Relaxed structures from a DFT study of CH3CC adsorbed on Si-terminated hexagonal MoSi2(10-11)

They can include metastable forms and reference structures, such as a clean host or a free molecule. Learned potentials proposed many of the starting structures, and made any amorphous part.

A slab (C3H3Mo18Si42), relaxed in rev-vdW-DF2 with the first 27 atoms held:
66
Lattice="10.3614 0 0 -1.1248 10.3002 0 0 0 22.5" pbc="T T F"
Si 4.466 0.665 6
Si 9.451 2.389 6.018
Si 7.545 4.098 6
Si 2.169 5.822 6.018
Si 0.262 7.532 6
Si 5.248 9.255 6.018
Si 1.502 1.751 6.596
Si 4.58 5.184 6.596
Si 7.659 8.617 6.596
Si 7.383 1.099 7.139
Mo 5.476 2.832 7.148
Si 0.1 4.532 7.139
Mo 8.555 6.265 7.148
Si 3.179 7.965 7.139
Mo 1.273 9.699 7.148
Mo 9.818 0.487 7.717
Mo 2.536 3.92 7.717
Mo 5.614 7.354 7.717
Si 3.408 1.566 8.296
Mo 8.417 3.292 8.287
Si 6.487 4.999 8.296
Mo 1.134 6.726 8.287
Si -0.796 8.433 8.296
Mo 4.213 10.159 8.287
Si 0.491 2.657 8.839
Si 3.57 6.09 8.839
Si 6.649 9.524 8.839
Si 1.407 0.365 9.355
Si 6.354 2.103 9.42
Si 4.467 3.802 9.354
Si 9.426 5.554 9.434
Si 7.549 7.241 9.384
Si 2.157 8.967 9.416
Si 8.741 1.492 10.118
Si 1.455 4.899 10.087
Si 4.545 8.349 10.053
Mo 2.316 2.55 10.515
Mo 5.433 5.993 10.465
Mo 8.513 9.438 10.488
Si 4.288 0.833 10.584
Si 7.346 4.246 10.617
Si 0.084 7.679 10.596
Mo 2.507 7.031 11.14
Mo 6.724 0.174 11.205
Mo 9.746 3.643 11.157
Mo 5.247 3.064 11.591
Mo 8.352 6.511 11.637
Mo 1.107 9.884 11.601
Si 0.354 1.17 11.722
Si 3.42 4.718 11.758
Si 6.363 8.039 11.789
Si 3.489 9.237 12.234
Si 7.516 2.337 12.344
Si 0.444 5.801 12.287
Si 3.327 1.71 12.806
Si 6.228 5.181 12.811
Si -0.853 8.6 12.827
Si 4.467 6.837 12.861
Si 7.483 9.919 12.875
C -0.143 2.395 13.009
Si 1.453 3.431 12.954
C 8.963 2.933 13.37
C 8.85 3.771 14.618
H 8.016 4.485 14.588
H 9.778 4.331 14.822
H 8.678 3.09 15.47

A slab (C3H3Mo18Si42), relaxed in rev-vdW-DF2 with the first 27 atoms held:
66
Lattice="10.3614 0 0 -1.1248 10.3002 0 0 0 22.5" pbc="T T F"
Si 4.466 0.665 6
Si 9.451 2.389 6.018
Si 7.545 4.098 6
Si 2.169 5.822 6.018
Si 0.262 7.532 6
Si 5.248 9.255 6.018
Si 1.502 1.751 6.596
Si 4.58 5.184 6.596
Si 7.659 8.617 6.596
Si 7.383 1.099 7.139
Mo 5.476 2.832 7.148
Si 0.1 4.532 7.139
Mo 8.555 6.265 7.148
Si 3.179 7.965 7.139
Mo 1.273 9.699 7.148
Mo 9.818 0.487 7.717
Mo 2.536 3.92 7.717
Mo 5.614 7.354 7.717
Si 3.408 1.566 8.296
Mo 8.417 3.292 8.287
Si 6.487 4.999 8.296
Mo 1.134 6.726 8.287
Si -0.796 8.433 8.296
Mo 4.213 10.159 8.287
Si 0.491 2.657 8.839
Si 3.57 6.09 8.839
Si 6.649 9.524 8.839
Si 1.387 0.368 9.377
Si 6.352 2.111 9.433
Si 4.468 3.795 9.387
Si 9.446 5.536 9.418
Si 7.563 7.23 9.363
Si 2.149 8.982 9.426
Si 1.481 4.895 10.045
Si 4.537 8.33 10.009
Si 8.768 1.48 10.088
Mo 2.366 2.542 10.47
Mo 5.428 6 10.48
Si 7.365 4.264 10.584
Si 0.079 7.695 10.566
Mo 8.451 9.413 10.566
Si 4.29 0.802 10.663
Mo 6.727 0.187 11.136
Mo 9.798 3.627 11.126
Mo 2.512 7.02 11.159
Mo 5.282 3.071 11.643
Mo 8.355 6.47 11.623
Mo 1.072 9.91 11.627
Si 6.426 8.048 11.703
Si 0.382 1.304 11.831
Si 3.313 4.613 11.803
Si 0.405 5.802 12.215
Si 7.727 2.448 12.26
Si 3.382 9.078 12.305
Si 3.182 1.758 12.842
Si 6.354 5.202 12.828
Si -0.848 8.529 12.786
Si 8.728 0.181 12.873
Si 1.424 3.43 12.859
Si 4.405 6.656 12.852
C 5.207 8.995 12.891
C 5.891 10.033 13.56
H 5.333 0.648 14.562
C 6.417 0.495 14.705
H 6.889 1.478 14.859
H 5.434 10.206 15.627
